Relaxed structures: I4/mmm Ba2SnO4(001) on I41/amd TbPO4(110)

5 cells of Ba2SnO4(001) on 3 of TbPO4(110), with [1-10] along [001]; the film is strained by +3.1% and −0.4% in the plane and −0.7% along its normal. The learned potential PET-MAD placed the film on the substrate, for up to three pairs of terminations. DFT then relaxed up to 6 Å on each side of the interface, with the rest of the substrate held and the rest of the film rigid, and the same atoms of each slab alone.

The interface (30 Ba, 156 O, 24 P, 15 Sn and 24 Tb atoms), relaxed in r2SCAN+rVV10:
249
Lattice="3.1848 5.132 0 -13.9971 5.132 0 0 0 51.84" pbc="T T F"
O -1.213 1.258 6.788
O -7.044 3.864 6.777
O -1.316 3.864 6.777
O -9.483 6.39 6.788
O -3.756 6.39 6.788
O -9.586 8.996 6.777
P -1.271 2.564 7.58
P -9.54 7.696 7.58
P -3.813 7.696 7.58
Tb -11.137 5.13 7.784
Tb -5.41 5.13 7.784
Tb 0.318 5.13 7.784
O -2.55 2.287 8.471
O -5.729 2.847 8.482
O -0.001 2.847 8.482
O -10.82 7.419 8.471
O -5.092 7.419 8.471
O -8.271 7.979 8.482
O -9.517 4.786 9.289
O -3.789 4.786 9.289
O 1.938 4.786 9.289
O -12.756 5.481 9.284
O -7.029 5.481 9.284
O -1.302 5.481 9.284
P -0.001 0.001 10.13
Tb -4.135 2.566 10.101
Tb 1.592 2.566 10.101
P -8.271 5.133 10.13
P -2.544 5.133 10.13
Tb -6.677 7.698 10.101
O -0.206 1.265 10.978
O -8.062 3.867 10.975
O -2.335 3.866 10.975
O -8.476 6.397 10.978
O -2.749 6.397 10.978
O -10.605 8.998 10.975
O -3.074 1.263 11.685
O -5.196 3.868 11.685
O 0.532 3.868 11.685
O -11.344 6.395 11.685
O -5.616 6.395 11.685
O -7.738 9 11.685
Tb -6.999 2.566 12.541
Tb -1.271 2.566 12.541
P -11.133 5.132 12.541
P -5.406 5.132 12.541
P 0.321 5.132 12.541
Tb -9.541 7.698 12.541
O -12.361 4.769 13.393
O -6.634 4.769 13.393
O -0.907 4.769 13.393
O -9.906 5.495 13.393
O -4.179 5.495 13.393
O 1.549 5.495 13.393
O -5.362 2.203 14.122
O 0.365 2.203 14.122
O -2.907 2.929 14.122
O -7.905 7.335 14.122
O -11.177 8.061 14.122
O -5.45 8.061 14.122
Tb 0 0 14.974
P -4.135 2.566 14.974
P 1.592 2.566 14.974
Tb -8.27 5.132 14.974
Tb -2.542 5.132 14.974
P -6.677 7.698 14.974
O -10.082 3.827 15.826
O -4.355 3.827 15.826
O 1.372 3.827 15.826
O -12.185 6.437 15.826
O -6.457 6.437 15.826
O -0.73 6.437 15.826
O -1.051 1.305 16.556
O -7.219 3.827 16.556
O -1.491 3.827 16.556
O -9.321 6.437 16.556
O -3.594 6.437 16.556
O -9.761 8.959 16.556
P -6.999 2.566 17.407
P -1.271 2.566 17.407
Tb -11.133 5.132 17.407
Tb -5.406 5.132 17.407
Tb 0.321 5.132 17.407
P -9.541 7.698 17.407
O -2.499 2.203 18.259
O -5.771 2.929 18.259
O -0.044 2.929 18.259
O -10.769 7.335 18.259
O -5.041 7.335 18.259
O -8.313 8.061 18.259
O -9.497 4.769 18.989
O -3.77 4.769 18.989
O 1.957 4.769 18.989
O -12.77 5.495 18.989
O -7.042 5.495 18.989
O -1.315 5.495 18.989
P 0 0 19.841
Tb -4.135 2.566 19.841
Tb 1.592 2.566 19.841
P -8.27 5.132 19.841
P -2.542 5.132 19.841
Tb -6.677 7.698 19.841
O -0.218 1.257 20.701
O -8.055 3.876 20.702
O -2.316 3.86 20.707
O -8.485 6.4 20.666
O -2.772 6.399 20.708
O -10.596 8.998 20.668
O -3.079 1.194 21.449
O -5.215 3.931 21.448
O -11.344 6.387 21.361
O -7.72 9.007 21.372
O 0.582 3.78 21.516
O -5.685 6.477 21.513
P -11.118 5.137 22.231
Tb -9.534 7.704 22.167
Tb -1.23 2.443 22.345
P 0.378 5.079 22.331
P -5.48 5.178 22.327
Tb -7.079 2.689 22.365
O -12.33 4.79 23.097
O -9.896 5.489 23.08
O -0.885 4.668 23.166
O -6.658 4.792 23.206
O 1.556 5.481 23.199
O -4.212 5.582 23.153
O -11.036 8.204 23.705
O -8.065 7.212 23.762
O -5.408 2.269 23.921
O -2.87 2.835 23.954
O -5.659 8.188 24.311
O 0.649 2.051 24.468
Tb -2.561 5.125 24.482
P -4.153 2.558 24.811
P -11.951 7.735 24.823
P -7.034 7.678 24.788
Tb -13.042 4.872 25.298
Tb -9.082 5.427 25.259
O -11.232 6.485 25.482
O -7.678 8.951 25.474
O -4.241 3.88 25.598
O -0.912 6.382 25.629
O 2.082 3.771 25.822
O -7.011 6.521 25.794
O -13.047 4.844 27.535
O -9.057 5.454 27.515
Ba -1.932 0.964 27.787
Ba -6.18 4.186 27.803
O -4.77 6.603 27.933
O -0.164 3.669 27.953
Ba -11.641 7.275 28.006
Ba -7.275 8.147 27.993
O -3.992 2.635 28.093
Ba -2.457 5.134 28.152
O -9.458 7.713 29.592
O 2.083 4.178 29.746
Sn -9.011 5.641 29.729
Sn -9.903 9.788 29.738
O -11.049 5.144 29.754
O -6.999 6.126 29.753
O 0.493 1.538 29.881
O -8.588 3.629 29.852
Sn -0.01 3.588 29.941
Sn -4.901 6.714 29.924
O -0.422 5.654 30.017
Sn -4.041 2.592 30.068
O -2.012 3.108 30.137
O -4.489 4.66 30.051
O -2.891 7.215 30.051
Ba -1.516 0.978 31.799
Ba -6.587 4.182 31.793
O -9.046 5.758 31.815
Ba -11.441 7.202 31.768
Ba -7.464 8.229 31.762
O -9.868 9.659 31.821
Ba -2.454 5.174 31.885
O 0.2 3.577 31.967
O -5.078 6.762 31.956
O -4.079 2.565 32.076
O -1.568 1.047 34.418
O -6.53 4.126 34.418
O -2.457 5.152 34.418
O -11.492 7.205 34.418
O -7.419 8.232 34.418
Ba -4.048 2.587 34.553
Ba 0.025 3.613 34.553
Ba -9.01 5.666 34.553
Ba -4.937 6.692 34.553
Ba -9.898 9.771 34.553
Sn -1.568 1.048 36.478
O 0.469 1.561 36.479
O -2.011 3.101 36.477
O -8.566 3.613 36.479
Sn -6.53 4.127 36.478
O 2.063 4.127 36.477
O -4.493 4.64 36.479
O -11.046 5.153 36.477
Sn -2.456 5.153 36.478
O -0.419 5.666 36.479
O -6.973 6.18 36.477
Sn -11.491 7.206 36.478
O -2.899 7.206 36.477
O -9.454 7.719 36.479
Sn -7.418 8.232 36.478
Ba -4.048 2.587 38.404
Ba 0.025 3.613 38.404
Ba -9.01 5.666 38.404
Ba -4.937 6.692 38.404
Ba -9.899 9.772 38.404
O -1.569 1.047 38.539
O -6.531 4.126 38.539
O -2.457 5.153 38.539
O -11.493 7.205 38.539
O -7.419 8.232 38.539
O -4.049 2.59 41.003
O 0.024 3.617 41.003
O -9.011 5.67 41.003
O -4.938 6.696 41.003
O -9.9 9.775 41.003
Ba -1.571 1.045 41.14
Ba -6.533 4.124 41.14
Ba -2.46 5.151 41.14
Ba -11.495 7.204 41.14
Ba -7.422 8.23 41.14
O 0.467 1.562 43.057
Sn -4.051 2.588 43.059
O -2.014 3.1 43.057
O -8.568 3.615 43.057
Sn 0.022 3.614 43.059
O 2.059 4.127 43.057
O -4.495 4.641 43.057
O -11.049 5.153 43.057
Sn -9.013 5.667 43.059
O -0.421 5.668 43.057
O -6.976 6.179 43.057
Sn -4.94 6.693 43.059
O -2.903 7.206 43.057
O -9.457 7.72 43.057
Sn -9.902 9.773 43.059
Ba -1.567 1.046 44.972
Ba -6.529 4.125 44.972
Ba -2.456 5.152 44.972
Ba -11.491 7.205 44.972
Ba -7.417 8.231 44.972
O -4.054 2.587 45.087
O 0.02 3.614 45.087
O -9.016 5.667 45.087
O -4.942 6.693 45.087
O -9.904 9.772 45.087

The strained slab of I4/mmm Ba2SnO4(001) alone (30 Ba, 60 O and 15 Sn atoms), relaxed in r2SCAN+rVV10:
105
Lattice="3.1848 5.132 0 -13.9971 5.132 0 0 0 30.24" pbc="T T F"
O -4.062 2.589 6.504
O 0.011 3.616 6.504
O -9.024 5.668 6.504
O -4.951 6.695 6.504
O -9.913 9.774 6.504
Ba -1.58 1.05 6.635
Ba -6.542 4.129 6.635
Ba -2.469 5.155 6.635
Ba -11.504 7.208 6.635
Ba -7.431 8.234 6.635
O 0.456 1.563 8.535
Sn -4.062 2.589 8.531
O -2.025 3.102 8.535
O -8.579 3.616 8.535
Sn 0.012 3.615 8.531
O 2.048 4.129 8.535
O -4.506 4.642 8.535
O -11.06 5.155 8.535
Sn -9.024 5.668 8.531
O -0.433 5.668 8.535
O -6.987 6.181 8.535
Sn -4.95 6.695 8.531
O -2.914 7.208 8.535
O -9.468 7.721 8.535
Sn -9.912 9.774 8.531
Ba -1.581 1.049 10.459
Ba -6.543 4.129 10.459
Ba -2.469 5.155 10.459
Ba -11.504 7.208 10.459
Ba -7.431 8.234 10.459
O -4.062 2.589 10.588
O 0.012 3.616 10.588
O -9.024 5.668 10.588
O -4.95 6.695 10.588
O -9.912 9.774 10.588
O -1.58 1.05 13.062
O -6.542 4.129 13.062
O -2.469 5.155 13.062
O -11.504 7.208 13.062
O -7.431 8.234 13.062
Ba -4.06 2.589 13.196
Ba 0.013 3.616 13.196
Ba -9.022 5.669 13.196
Ba -4.949 6.695 13.196
Ba -9.911 9.774 13.196
Sn -1.58 1.05 15.122
O 0.457 1.563 15.122
O -2.023 3.103 15.121
O -8.578 3.616 15.122
Sn -6.542 4.13 15.122
O 2.05 4.13 15.121
O -4.505 4.643 15.122
O -11.058 5.156 15.121
Sn -2.468 5.156 15.122
O -0.431 5.669 15.122
O -6.985 6.183 15.121
Sn -11.504 7.209 15.122
O -2.911 7.209 15.121
O -9.467 7.722 15.122
Sn -7.43 8.235 15.122
Ba -4.06 2.59 17.047
Ba 0.013 3.616 17.047
Ba -9.022 5.669 17.047
Ba -4.949 6.695 17.047
Ba -9.911 9.774 17.047
O -1.581 1.05 17.182
O -6.543 4.129 17.182
O -2.469 5.155 17.182
O -11.505 7.208 17.182
O -7.431 8.235 17.182
O -4.061 2.593 19.646
O 0.012 3.62 19.646
O -9.023 5.672 19.646
O -4.95 6.699 19.646
O -9.912 9.778 19.646
Ba -1.584 1.048 19.783
Ba -6.545 4.127 19.783
Ba -2.472 5.154 19.783
Ba -11.507 7.206 19.783
Ba -7.434 8.233 19.783
O 0.455 1.565 21.701
Sn -4.063 2.591 21.703
O -2.026 3.103 21.701
O -8.58 3.618 21.701
Sn 0.01 3.617 21.703
O 2.047 4.129 21.701
O -4.507 4.644 21.701
O -11.062 5.156 21.701
Sn -9.025 5.67 21.703
O -0.433 5.67 21.701
O -6.988 6.182 21.701
Sn -4.952 6.696 21.703
O -2.915 7.209 21.701
O -9.469 7.723 21.701
Sn -9.914 9.775 21.703
Ba -1.579 1.049 23.615
Ba -6.541 4.128 23.615
Ba -2.468 5.154 23.615
Ba -11.503 7.207 23.615
Ba -7.43 8.234 23.615
O -4.066 2.59 23.731
O 0.008 3.617 23.731
O -9.028 5.67 23.731
O -4.954 6.696 23.731
O -9.916 9.775 23.731
